Relaxed crystal structures

TiIrP (F-43m), relaxed in r2SCAN+rVV10:
{"group": "F-43m", "cell": {"a": 5.757}, "sites": [["Ti", "4a", 0, 0, 0], ["Ir", "4c", 0.25, 0.25, 0.25], ["P", "4b", 0.5, 0.5, 0.5]]}

RuSbP (Pmn21), relaxed in r2SCAN+rVV10:
{"group": "Pmn2_1", "cell": {"a": 3.053, "b": 5.55, "c": 6.29}, "sites": [["Ru", "2a", 0, 0.7859, 0], ["P", "2a", 0, 0.9366, 0.3531], ["Sb", "2a", 0, 0.5871, 0.6215]]}

RuAsP (Pmn21), relaxed in r2SCAN+rVV10:
{"group": "Pmn2_1", "cell": {"a": 2.936, "b": 5.275, "c": 6.036}, "sites": [["Ru", "2a", 0, 0.7665, 0], ["P", "2a", 0, 0.9225, 0.3631], ["As", "2a", 0, 0.5882, 0.6233]]}

IrGeP (Pmn21), relaxed in r2SCAN+rVV10:
{"group": "Pmn2_1", "cell": {"a": 2.893, "b": 5.379, "c": 6.088}, "sites": [["Ir", "2a", 0, 0.7732, 0], ["P", "2a", 0, 0.9179, 0.3676], ["Ge", "2a", 0, 0.5902, 0.6277]]}

RePTe (Pmn21), relaxed in r2SCAN+rVV10:
{"group": "Pmn2_1", "cell": {"a": 3.2, "b": 5.524, "c": 6.317}, "sites": [["Re", "2a", 0, 0.7808, 0], ["P", "2a", 0, 0.9481, 0.344], ["Te", "2a", 0, 0.5831, 0.6186]]}

OsAsP (Pmn21), relaxed in r2SCAN+rVV10:
{"group": "Pmn2_1", "cell": {"a": 2.977, "b": 5.262, "c": 6.043}, "sites": [["Os", "2a", 0, 0.7669, 0], ["P", "2a", 0, 0.9231, 0.3621], ["As", "2a", 0, 0.5883, 0.6232]]}

OsSbP (Pmn21), relaxed in r2SCAN+rVV10:
{"group": "Pmn2_1", "cell": {"a": 3.08, "b": 5.546, "c": 6.294}, "sites": [["Os", "2a", 0, 0.7873, 0], ["P", "2a", 0, 0.9365, 0.352], ["Sb", "2a", 0, 0.5873, 0.6207]]}

RuAsP (P21/c), relaxed in r2SCAN+rVV10:
{"group": "P2_1/c", "cell": {"a": 6.032, "b": 6.038, "c": 6.032, "beta": 121.75}, "sites": [["Ru", "4e", 0.2409, 0.0055, 0.2508], ["P", "4e", 0.8361, 0.8653, 0.1578], ["As", "4e", 0.3316, 0.8742, 0.6757]]}
